Relaxed structures from a DFT study of Al substituting for Sc at the Σ3 (112)[1-10] symmetric tilt grain boundary in L12 Al3Sc

They can include metastable forms and reference structures, such as a clean host or a free molecule. Learned potentials proposed many of the starting structures, and made any amorphous part.

A bicrystal and its third vector (180 Al and 60 Sc atoms), relaxed in r2SCAN:
240
Lattice="11.5587 7.0782 0 -11.5587 7.0782 0 0 0 25.5854" pbc="T T T"
Sc 0 2.247 0.123
Sc 0 9.326 0.123
Al -7.165 4.613 0.355
Al -4.393 4.613 0.355
Al 4.393 4.613 0.355
Al 7.165 4.613 0.355
Al -1.482 4.7 0.416
Al 1.482 4.7 0.416
Al -1.482 11.778 0.416
Al 1.482 11.778 0.416
Sc -2.956 2.213 0.857
Sc 2.956 2.213 0.857
Al -5.779 9.198 0.864
Al 5.779 9.198 0.864
Sc -2.956 9.291 0.857
Sc 2.956 9.291 0.857
Al -10.17 7.024 1.825
Al -1.388 7.024 1.825
Al 1.388 7.024 1.825
Al 10.17 7.024 1.825
Al -7.183 6.944 1.86
Al -4.376 6.944 1.86
Al 4.376 6.944 1.86
Al 7.183 6.944 1.86
Al -2.899 4.572 2.744
Al 2.899 4.572 2.744
Al -2.899 11.65 2.744
Al 2.899 11.65 2.744
Sc -5.779 4.562 2.774
Sc 0 4.615 2.777
Sc 5.779 4.562 2.774
Sc 0 11.693 2.777
Al -1.425 2.222 3.408
Al 1.425 2.222 3.408
Al -1.425 9.3 3.408
Al 1.425 9.3 3.408
Al -7.224 9.281 3.468
Al -4.335 9.281 3.468
Al 4.335 9.281 3.468
Al 7.224 9.281 3.468
Al 0 6.982 4.349
Al 0 14.06 4.349
Sc -8.675 6.966 4.352
Al -5.779 6.962 4.352
Sc -2.884 6.966 4.352
Sc 2.884 6.966 4.352
Al 5.779 6.962 4.352
Sc 8.675 6.966 4.352
Al -7.226 4.61 5.224
Al -4.333 4.61 5.224
Al -1.446 4.622 5.218
Al 1.446 4.622 5.218
Al 4.333 4.61 5.224
Al 7.226 4.61 5.224
Al -1.446 11.7 5.218
Al 1.446 11.7 5.218
Al -2.883 2.252 5.982
Sc 0 2.258 5.971
Al 2.883 2.252 5.982
Sc -5.779 9.315 5.995
Al -2.883 9.33 5.982
Sc 0 9.336 5.971
Al 2.883 9.33 5.982
Sc 5.779 9.315 5.995
Al -10.118 6.965 6.863
Al -7.231 6.952 6.854
Al -4.328 6.952 6.854
Al -1.441 6.965 6.863
Al 1.441 6.965 6.863
Al 4.328 6.952 6.854
Al 7.231 6.952 6.854
Al 10.118 6.965 6.863
Al -5.779 4.591 7.746
Al 0 4.617 7.74
Al 5.779 4.591 7.746
Al 0 11.695 7.74
Sc -2.892 4.607 7.758
Sc 2.892 4.607 7.758
Sc -2.892 11.685 7.758
Sc 2.892 11.685 7.758
Al -1.433 2.243 8.47
Al 1.433 2.243 8.47
Al -7.229 9.296 8.463
Al -4.33 9.296 8.463
Al -1.433 9.321 8.47
Al 1.433 9.321 8.47
Al 4.33 9.296 8.463
Al 7.229 9.296 8.463
Sc -5.779 6.948 9.33
Sc 5.779 6.948 9.33
Al -8.656 6.955 9.375
Al -2.902 6.955 9.375
Sc 0 6.981 9.397
Al 2.902 6.955 9.375
Al 8.656 6.955 9.375
Sc 0 14.059 9.397
Al -1.495 4.695 10.364
Al 1.495 4.695 10.364
Al -1.495 11.773 10.364
Al 1.495 11.773 10.364
Al -7.199 4.661 10.474
Al -4.359 4.661 10.474
Al 4.359 4.661 10.474
Al 7.199 4.661 10.474
Sc -2.884 2.276 10.841
Sc 2.884 2.276 10.841
Sc -2.884 9.354 10.841
Sc 2.884 9.354 10.841
Al 0 2.346 10.937
Al -5.779 9.323 10.881
Al 5.779 9.323 10.881
Al 0 9.425 10.937
Al -9.999 7.032 11.901
Al -7.209 6.987 11.902
Al -4.349 6.987 11.902
Al -1.56 7.032 11.901
Al 1.56 7.032 11.901
Al 4.349 6.987 11.902
Al 7.209 6.987 11.902
Al 9.999 7.032 11.901
Sc 0 4.831 12.915
Sc 0 11.909 12.915
Al -7.165 9.543 13.148
Al -4.393 9.543 13.148
Al 4.393 9.543 13.148
Al 7.165 9.543 13.148
Al -1.482 2.379 13.209
Al 1.482 2.379 13.209
Al -1.482 9.457 13.209
Al 1.482 9.457 13.209
Sc -2.956 4.865 13.65
Sc 2.956 4.865 13.65
Al -5.779 4.958 13.657
Al 5.779 4.958 13.657
Sc -2.956 11.944 13.65
Sc 2.956 11.944 13.65
Al -10.17 7.133 14.617
Al -1.388 7.133 14.617
Al 1.388 7.133 14.617
Al 10.17 7.133 14.617
Al -7.183 7.212 14.653
Al -4.376 7.212 14.653
Al 4.376 7.212 14.653
Al 7.183 7.212 14.653
Al -2.899 2.507 15.536
Al 2.899 2.507 15.536
Al -2.899 9.585 15.536
Al 2.899 9.585 15.536
Sc 0 2.464 15.57
Sc 0 9.542 15.57
Sc -5.779 9.594 15.566
Sc 5.779 9.594 15.566
Al -1.425 4.856 16.2
Al 1.425 4.856 16.2
Al -1.425 11.935 16.2
Al 1.425 11.935 16.2
Al -7.224 4.876 16.261
Al -4.335 4.876 16.261
Al 4.335 4.876 16.261
Al 7.224 4.876 16.261
Al 0 0.096 17.142
Sc -8.675 7.19 17.145
Al -5.779 7.194 17.144
Sc -2.884 7.19 17.145
Al 0 7.174 17.142
Sc 2.884 7.19 17.145
Al 5.779 7.194 17.144
Sc 8.675 7.19 17.145
Al -1.446 2.457 18.011
Al 1.446 2.457 18.011
Al -7.226 9.546 18.017
Al -4.333 9.546 18.017
Al -1.446 9.535 18.011
Al 1.446 9.535 18.011
Al 4.333 9.546 18.017
Al 7.226 9.546 18.017
Sc -5.779 4.842 18.788
Al -2.883 4.826 18.775
Sc 0 4.82 18.764
Al 2.883 4.826 18.775
Sc 5.779 4.842 18.788
Al -2.883 11.904 18.775
Sc 0 11.898 18.764
Al 2.883 11.904 18.775
Al -7.231 7.204 19.647
Al -4.328 7.204 19.647
Al 4.328 7.204 19.647
Al 7.231 7.204 19.647
Al -10.118 7.191 19.656
Al -1.441 7.191 19.656
Al 1.441 7.191 19.656
Al 10.118 7.191 19.656
Al 0 2.461 20.533
Al 0 9.54 20.533
Al -5.779 9.566 20.539
Al 5.779 9.566 20.539
Sc -2.892 2.471 20.55
Sc 2.892 2.471 20.55
Sc -2.892 9.55 20.55
Sc 2.892 9.55 20.55
Al -1.433 4.835 21.262
Al 1.433 4.835 21.262
Al -7.229 4.86 21.256
Al -4.33 4.86 21.256
Al 4.33 4.86 21.256
Al 7.229 4.86 21.256
Al -1.433 11.913 21.262
Al 1.433 11.913 21.262
Sc -5.779 7.208 22.123
Sc 5.779 7.208 22.123
Sc 0 0.098 22.19
Al -8.656 7.202 22.168
Al -2.902 7.202 22.168
Sc 0 7.176 22.19
Al 2.902 7.202 22.168
Al 8.656 7.202 22.168
Al -1.495 2.383 23.156
Al 1.495 2.383 23.156
Al -1.495 9.462 23.156
Al 1.495 9.462 23.156
Al -7.199 9.495 23.267
Al -4.359 9.495 23.267
Al 4.359 9.495 23.267
Al 7.199 9.495 23.267
Sc -2.884 4.802 23.633
Sc 2.884 4.802 23.633
Sc -2.884 11.88 23.633
Sc 2.884 11.88 23.633
Al 0 4.732 23.73
Al -5.779 4.834 23.674
Al 5.779 4.834 23.674
Al 0 11.81 23.73
Al -9.999 7.124 24.694
Al -1.56 7.124 24.694
Al 1.56 7.124 24.694
Al 9.999 7.124 24.694
Al -7.209 7.17 24.694
Al -4.349 7.17 24.694
Al 4.349 7.17 24.694
Al 7.209 7.17 24.694

A bicrystal and its third vector (90 Al and 30 Sc atoms), relaxed in r2SCAN:
120
Lattice="11.5587 0 0 0 7.0782 0 0 0 25.6029" pbc="T T T"
Sc 0 2.245 0.126
Al 4.393 4.613 0.357
Al 7.166 4.613 0.357
Al 1.482 4.696 0.416
Al 10.077 4.696 0.416
Al 5.779 2.123 0.867
Sc 2.958 2.213 0.857
Sc 8.601 2.213 0.857
Al 1.388 7.023 1.825
Al 10.17 7.023 1.825
Al 4.375 6.945 1.861
Al 7.184 6.945 1.861
Al 2.899 4.576 2.745
Al 8.659 4.576 2.745
Sc 0 4.614 2.779
Sc 5.779 4.564 2.775
Al 1.424 2.222 3.407
Al 10.135 2.222 3.407
Al 4.335 2.204 3.47
Al 7.224 2.204 3.47
Al 0 6.983 4.353
Sc 2.884 6.97 4.356
Al 5.779 6.964 4.355
Sc 8.674 6.97 4.356
Al 1.446 4.625 5.222
Al 4.333 4.614 5.228
Al 7.225 4.614 5.228
Al 10.112 4.625 5.222
Sc 5.779 2.24 5.998
Sc 0 2.26 5.974
Al 2.883 2.254 5.987
Al 8.675 2.254 5.987
Al 1.441 6.968 6.867
Al 4.329 6.955 6.859
Al 7.23 6.955 6.859
Al 10.118 6.968 6.867
Al 0 4.62 7.747
Al 5.779 4.595 7.75
Sc 2.892 4.61 7.763
Sc 8.667 4.61 7.763
Al 1.432 2.247 8.477
Al 4.331 2.222 8.47
Al 7.228 2.222 8.47
Al 10.126 2.247 8.477
Sc 5.779 6.951 9.335
Sc 0 6.983 9.402
Al 2.903 6.958 9.381
Al 8.656 6.958 9.381
Al 1.494 4.696 10.372
Al 10.065 4.696 10.372
Al 4.359 4.663 10.479
Al 7.2 4.663 10.479
Sc 2.884 2.278 10.849
Sc 8.675 2.278 10.849
Al 5.779 2.247 10.889
Al 0 2.347 10.945
Al 1.562 7.033 11.91
Al 4.349 6.988 11.91
Al 7.21 6.988 11.91
Al 9.997 7.033 11.91
Sc 0 4.833 12.927
Al 1.482 2.382 13.218
Al 10.077 2.382 13.218
Al 4.393 2.465 13.158
Al 7.166 2.465 13.158
Sc 2.958 4.866 13.658
Sc 8.601 4.866 13.658
Al 5.779 4.955 13.669
Al 1.388 0.055 14.627
Al 10.17 0.055 14.627
Al 4.375 0.134 14.663
Al 7.184 0.134 14.663
Al 2.899 2.502 15.546
Al 8.659 2.502 15.546
Sc 0 2.464 15.58
Sc 5.779 2.514 15.577
Al 1.424 4.856 16.208
Al 10.135 4.856 16.208
Al 4.335 4.874 16.271
Al 7.224 4.874 16.271
Al 0 0.095 17.155
Sc 2.884 0.108 17.157
Al 5.779 0.114 17.157
Sc 8.674 0.108 17.157
Al 1.446 2.453 18.023
Al 4.333 2.464 18.03
Al 7.225 2.464 18.03
Al 10.112 2.453 18.023
Sc 0 4.818 18.776
Al 2.883 4.824 18.789
Sc 5.779 4.838 18.799
Al 8.675 4.824 18.789
Al 1.441 0.11 19.669
Al 4.329 0.123 19.66
Al 7.23 0.123 19.66
Al 10.118 0.11 19.669
Al 0 2.458 20.548
Sc 2.892 2.468 20.565
Al 5.779 2.484 20.551
Sc 8.667 2.468 20.565
Al 1.432 4.831 21.279
Al 10.126 4.831 21.279
Al 4.331 4.856 21.271
Al 7.228 4.856 21.271
Sc 5.779 0.127 22.137
Sc 0 0.095 22.204
Al 2.903 0.12 22.183
Al 8.656 0.12 22.183
Al 1.494 2.382 23.174
Al 10.065 2.382 23.174
Al 4.359 2.415 23.281
Al 7.2 2.415 23.281
Al 0 4.731 23.746
Sc 2.884 4.8 23.65
Al 5.779 4.831 23.69
Sc 8.675 4.8 23.65
Al 1.562 0.045 24.711
Al 9.997 0.045 24.711
Al 4.349 0.09 24.711
Al 7.21 0.09 24.711
